Relaxed surfaces of YCu3Gd12O24 (P-1)

Miller indices refer to the conventional cell with roughly a = 7.4 Å, b = 11.0 Å, c = 7.0 Å, alpha = 91.5°, beta = 102.5°, gamma = 91.1°. A slab's termination, or an adsorbate's site, needn't be the most stable one. Unless it was free, the lattice is the bulk crystal's, which may come from another functional.

A (1-10) slab (6 Cu, 24 Gd, 48 O and 2 Y atoms), relaxed in r2SCAN with the first 37 atoms held:
80
Lattice="7.0421 0 0 1.6667 13.046 0 0 0 26.3889" pbc="T T F"
O 6.599 4.991 10.926
O 7.351 11.593 10.875
O 2.573 7.557 11.203
O 1.865 1.259 11.275
Gd 4.941 6.342 11.435
Gd 5.71 13.023 11.451
Cu 2.769 2.856 11.705
Gd 6.29 2.856 11.705
Y 3.602 9.379 11.705
Gd 7.123 9.379 11.705
Gd 1.494 5.735 11.959
Gd 2.263 12.415 11.975
O 3.673 4.452 12.134
O 4.631 11.2 12.207
O 5.981 0.721 12.483
O 6.896 7.165 12.535
O 1.311 3.486 12.643
O 1.927 10.277 12.698
O 4.246 6.949 13.691
O 3.453 0.405 13.805
O 5.776 3.178 13.923
O 6.533 9.687 13.946
O 2.742 12.468 14.275
O 1.992 5.867 14.437
Gd 4.148 4.624 14.485
Gd 4.933 11.238 14.497
Cu 1.976 1.022 14.705
Gd 5.497 1.022 14.705
Cu 2.809 7.545 14.705
Gd 6.33 7.545 14.705
Gd 0.685 3.852 14.913
Gd 1.471 10.466 14.925
O 3.626 9.224 14.973
O 2.877 2.622 15.135
O 6.128 5.404 15.464
O 6.885 11.912 15.487
O 0.499 1.64 15.605
O 5.01 3.974 7.855
O 6.528 0.373 8.013
O 7.348 6.876 8.009
O 5.804 10.537 7.986
O 2.709 2.943 8.38
Gd 4.883 1.862 8.547
Gd 5.785 8.382 8.6
Cu 3.521 4.605 8.705
Gd 6.925 4.818 8.738
Gd 7.781 11.377 8.775
O 3.607 9.496 8.946
Cu 4.375 11.21 8.895
Gd 1.406 1.176 8.968
Gd 2.234 7.56 8.974
O 4.424 6.268 9.07
O 5.214 12.911 9.055
O 6.816 2.595 9.518
O 7.744 9.139 9.495
O 2.028 5.278 9.569
O 2.891 11.905 9.753
O 4.256 2.215 10.79
O 5.332 8.43 10.778
O 1.361 8.064 15.73
O 3.707 4.867 16.741
O 4.331 11.629 16.744
O 5.779 8.006 16.824
O 4.968 1.301 16.874
O 0.902 4.041 17.221
Y 2.001 6.124 17.197
O 1.913 10.671 17.275
Gd 4.152 9.37 17.445
Gd 3.365 2.671 17.457
Cu 2.85 12.298 17.649
Gd 5.8 5.373 17.693
Gd 6.486 12.14 17.666
Gd 6.908 1.997 17.875
O 2.045 0.894 18.002
Gd 7.584 8.728 18.068
O 2.812 7.843 18.183
O 5.269 3.402 18.531
O 7.399 6.589 18.546
O 8.426 12.913 18.531
O 6.006 10.171 18.557

A (011) slab (6 Cu, 24 Gd, 48 O and 2 Y atoms, net moment 2 μB), relaxed in r2SCAN with the first 32 atoms held:
80
Lattice="7.2091 0 0 1.3427 13.1495 0 0 0 26.6213" pbc="T T F"
Gd 3.632 9.021 11.677
Gd 7.254 9.124 11.747
O 1.868 10.653 11.658
O 5.471 10.652 11.654
Gd 1.85 5.836 11.843
Gd 5.454 5.836 11.843
Cu 2.521 12.411 11.843
Cu 6.126 12.411 11.843
Gd 3.654 2.549 11.939
O 1.832 1.019 12.028
O 5.437 1.02 12.032
Gd 7.276 2.652 12.009
O 5.418 3.746 12.754
O 3.615 6.947 12.766
O 7.321 6.969 12.777
O 1.932 3.811 13.116
O 5.366 12.539 13.51
O 1.74 12.579 13.506
O 3.542 9.435 13.885
O 7.154 9.432 13.921
Gd 2.151 0.641 14.513
Gd 5.765 0.576 14.494
O 3.945 1.997 14.537
O 0.265 2.329 14.468
Cu 1.075 4.008 14.751
Y 4.68 4.008 14.751
Gd 1.747 10.583 14.751
Gd 5.351 10.583 14.751
O 1.886 5.687 15.033
O 5.415 6.019 14.964
Gd 3.594 7.44 15.008
Gd 7.209 7.375 14.989
O 5.658 2.994 7.879
O 1.983 3.277 7.928
O 1.502 12.924 8.104
O 5.082 12.926 8.109
O 5.471 5.701 8.439
O 1.104 6.593 8.558
Gd 1.947 1.067 8.746
Gd 3.856 4.096 8.695
Gd 7.371 4.255 8.679
Y 6.387 7.589 8.748
Gd 5.568 0.941 8.854
O 6.933 9.728 8.878
Cu 2.257 7.966 8.999
O 3.348 9.504 9.092
Gd 1.536 11.092 9.24
Gd 5.111 11.092 9.264
O 3.785 2.111 9.793
O 7.313 2.165 9.794
O 6.917 12.242 10.216
O 3.305 12.291 10.206
O 5.56 7.888 10.748
O 3.589 4.72 10.837
O 1.809 7.963 10.828
O 7.299 4.718 10.906
O 3.535 11.735 15.614
O 7.144 11.724 15.626
O 1.801 8.556 15.932
O 5.396 8.607 15.943
O 7.384 4.215 16.352
O 2.067 1.135 16.74
O 5.644 1.149 16.733
O 3.955 4.277 16.739
Gd 2.088 5.302 17.422
Gd 5.727 5.386 17.583
O 3.975 7.008 17.589
O 7.575 6.977 17.574
Cu 1.076 8.686 17.582
Cu 4.683 8.714 17.591
Gd 0.247 2.171 17.779
O 1.512 10.372 17.849
Gd 3.414 12.217 17.824
Gd 7.003 12.214 17.83
Gd 3.862 2.192 17.889
O 5.12 10.395 17.872
O 2.004 3.467 18.508
O 0.244 0.025 18.624
O 5.758 3.491 18.592
O 3.852 0.035 18.667

A (01-1) slab (6 Cu, 24 Gd, 48 O and 2 Y atoms, net moment 1.6 μB), relaxed in r2SCAN with the first 35 atoms held:
80
Lattice="7.2091 0 0 -1.7549 13.0133 0 0 0 26.8827" pbc="T T F"
O 3.754 9.543 11.209
O 0.157 9.574 11.228
O 3.687 0.229 11.308
Gd 0.251 4.946 11.822
Gd 0.067 11.733 11.847
Cu 2.83 1.779 11.865
Y 6.435 1.779 11.865
Gd 3.838 4.838 11.883
Gd 1.953 8.286 11.865
Gd 5.557 8.286 11.865
Gd 3.654 11.625 11.908
O 1.973 3.329 12.422
O 5.696 3.681 12.526
O 0.151 7.028 12.522
O 3.748 6.997 12.503
O 2.02 0.774 13.239
O 1.832 11.018 13.315
O 5.437 11.022 13.316
O 5.7 0.686 13.566
O 0.318 4.901 14.21
O 3.821 4.881 14.225
O 1.959 8.503 14.208
O 5.543 8.517 14.17
Gd 0.311 0.01 14.818
Gd 3.906 0.056 14.768
Gd 2.056 3.558 14.803
Gd 5.66 3.558 14.803
Gd 0.206 7.06 14.839
Gd 3.801 7.106 14.789
Cu 1.178 10.065 14.803
Cu 4.783 10.065 14.803
O 0.29 2.235 15.382
O 3.793 2.215 15.397
O 0.398 11.626 15.399
O 4.023 11.612 15.436
O 5.618 10.658 7.992
O -0.161 4.935 8.203
O 1.742 1.4 8.338
O 3.433 4.86 8.383
O 5.552 1.446 8.468
Gd -1.698 12.835 8.773
Gd 1.657 3.526 8.934
Gd 5.369 3.636 8.925
Gd 3.931 9.603 8.949
Cu 2.647 6.433 8.963
Cu 6.324 6.416 9.03
O 2.06 8.249 9.009
Gd 0.152 9.674 8.975
Gd 3.653 0.429 9.105
O 5.717 8.15 9.399
O 3.381 11.668 9.425
O 0.321 11.791 9.562
O -0.033 3.103 10.299
O 3.59 2.706 10.416
O 5.578 5.541 10.522
O 2.004 5.657 10.553
O 5.382 12.857 11.056
O 5.65 6.439 16.075
O 4.085 9.079 16.22
O 2.096 6.455 16.273
O 0.571 9.16 16.282
O 2.2 12.997 16.95
O 0.466 0.098 17.048
O 5.445 3.619 17.155
O 2.096 3.833 17.168
Gd 5.87 8.655 17.548
Cu 1.296 5.437 17.61
Gd 3.845 2.064 17.663
Gd 2.382 8.398 17.74
Gd 0.471 11.724 17.725
Gd 0.168 2.307 17.771
Gd 4.023 11.977 17.87
Y 5.607 5.588 18.032
O 0.372 6.995 18.145
O 2.296 10.506 18.387
O -1.387 10.621 18.367
O 4.301 7.365 18.483
O 1.919 1.011 18.603
O 5.662 1.172 18.63
O 0.257 4.499 18.743
